Relaxed surfaces of Al2Ga3Sc (P4/mmm)

Miller indices refer to the conventional cell with roughly a = 4.1 Å, c = 12.2 Å. A slab's termination, or an adsorbate's site, needn't be the most stable one. Unless it was free, the lattice is the bulk crystal's, which may come from another functional.

A (113) slab (32 Al, 48 Ga and 16 Sc atoms), relaxed in RPBE with the first 48 atoms held:
96
Lattice="11.7597 0 0 2.9399 15.2523 0 0 0 22.1533" pbc="T T F"
Ga 1.452 4.217 5.921
Ga 4.425 4.215 5.918
Ga 7.332 4.217 5.921
Ga 10.305 4.215 5.918
Al 5.88 1.783 6.091
Al 11.76 1.783 6.091
Al 2.939 6.733 6.061
Al 8.818 6.733 6.061
Ga 4.445 14.381 6.123
Ga 7.315 14.383 6.127
Ga 10.325 14.381 6.123
Ga 13.195 14.383 6.127
Sc 5.878 6.711 6.222
Sc 11.758 6.711 6.222
Sc 2.94 1.669 6.255
Sc 8.82 1.669 6.255
Ga 4.414 9.372 6.313
Ga 7.343 9.373 6.313
Ga 10.294 9.372 6.313
Ga 13.223 9.373 6.313
Al 5.883 11.814 6.42
Al 11.762 11.814 6.42
Al 2.94 12.042 6.379
Al 8.82 12.042 6.379
Al 5.878 4.89 8.437
Al 11.758 4.89 8.437
Ga 1.478 2.505 8.572
Ga 4.399 2.505 8.572
Ga 7.358 2.505 8.572
Ga 10.279 2.505 8.572
Sc 2.936 5.004 8.577
Sc 8.816 5.004 8.577
Ga 4.454 7.566 8.591
Ga 7.297 7.567 8.594
Ga 10.334 7.566 8.591
Ga 13.177 7.567 8.594
Al 5.88 15.242 8.627
Al 11.76 15.242 8.627
Sc 5.881 0.04 8.728
Sc 11.76 0.04 8.728
Al 2.94 10.153 8.659
Al 8.82 10.153 8.659
Ga 4.41 12.786 8.68
Ga 7.355 12.787 8.681
Ga 10.29 12.786 8.68
Ga 13.235 12.787 8.681
Al 5.881 10.279 8.799
Al 11.761 10.279 8.799
Al 2.936 8.348 10.833
Al 8.816 8.348 10.833
Sc 5.884 3.309 10.927
Sc 11.764 3.309 10.927
Al 2.944 3.373 11.026
Al 8.823 3.374 11.026
Ga 1.468 5.823 10.952
Ga 4.414 5.829 10.95
Ga 7.347 5.824 10.951
Ga 10.294 5.83 10.951
Al 5.877 8.477 10.96
Al 11.757 8.477 10.96
Ga 7.422 11.038 11.037
Ga 13.301 11.037 11.037
Ga 1.496 0.844 11.075
Ga 4.406 0.845 11.082
Ga 7.376 0.843 11.074
Ga 10.286 0.845 11.081
Ga 4.382 11.034 11.053
Ga 10.261 11.034 11.052
Sc 5.894 13.587 11.074
Sc 11.774 13.586 11.075
Al 2.95 13.71 11.213
Al 8.83 13.71 11.212
Al 2.941 6.796 13.2
Al 8.819 6.799 13.199
Al 5.878 6.575 13.254
Al 11.76 6.573 13.254
Ga 4.402 9.228 13.324
Ga 7.347 9.24 13.317
Ga 10.282 9.229 13.323
Ga 13.227 9.236 13.318
Sc 2.944 1.692 13.39
Sc 8.824 1.692 13.391
Sc 2.945 11.893 13.429
Sc 8.825 11.895 13.429
Ga 1.515 4.237 13.528
Ga 4.378 4.23 13.522
Ga 7.395 4.241 13.528
Ga 10.256 4.23 13.522
Al 5.884 1.558 13.551
Al 11.765 1.557 13.55
Al 5.883 11.875 13.607
Al 11.763 11.874 13.607
Ga 4.403 14.383 13.734
Ga 7.376 14.382 13.735
Ga 10.282 14.384 13.732
Ga 13.256 14.381 13.734
